Relaxed structures: Rb8SnGeS8

A uniaxial stress strained Rb8SnGeS8 along [001]. Positive strain is tensile. The atoms and the rest of the lattice relaxed, so that the only stress is the imposed one.

Rb8SnGeS8 (F-43m), +0.5% uniaxial strain along [001], relaxed in PBEsol (VASP):
{"group": "I-4m2", "cell": {"a": 9.356, "c": 13.311}, "sites": [["Ge", "2d", 0, 0.5, 0.75], ["Rb", "8i", 0, 0.2119, 0.1065], ["Rb", "8i", 0, 0.2155, 0.6077], ["S", "8i", 0, 0.2903, 0.3546], ["S", "8i", 0, 0.3034, 0.8477], ["Sn", "2c", 0, 0.5, 0.25]]}

Rb8SnGeS8 (F-43m), +1% uniaxial strain along [001], relaxed in PBEsol (VASP):
{"group": "I-4m2", "cell": {"a": 9.346, "c": 13.378}, "sites": [["Ge", "2d", 0, 0.5, 0.75], ["Rb", "8i", 0, 0.2117, 0.107], ["Rb", "8i", 0, 0.2157, 0.6077], ["S", "8i", 0, 0.2904, 0.3544], ["S", "8i", 0, 0.3032, 0.8473], ["Sn", "2c", 0, 0.5, 0.25]]}

Rb8SnGeS8 (F-43m), +1.5% uniaxial strain along [001], relaxed in PBEsol (VASP):
{"group": "I-4m2", "cell": {"a": 9.336, "c": 13.444}, "sites": [["Ge", "2d", 0, 0.5, 0.75], ["Rb", "8i", 0, 0.2114, 0.1076], ["Rb", "8i", 0, 0.2159, 0.6078], ["S", "8i", 0, 0.2904, 0.3541], ["S", "8i", 0, 0.303, 0.8468], ["Sn", "2c", 0, 0.5, 0.25]]}

Rb8SnGeS8 (F-43m), +1.5% uniaxial strain along [001], other dimensions held, relaxed in PBEsol (VASP):
{"group": "I-4m2", "cell": {"a": 9.366, "c": 13.444}, "sites": [["Ge", "2d", 0, 0.5, 0.75], ["Rb", "8i", 0, 0.2119, 0.1076], ["Rb", "8i", 0, 0.2162, 0.608], ["S", "8i", 0, 0.2908, 0.3541], ["S", "8i", 0, 0.3035, 0.8469], ["Sn", "2c", 0, 0.5, 0.25]]}
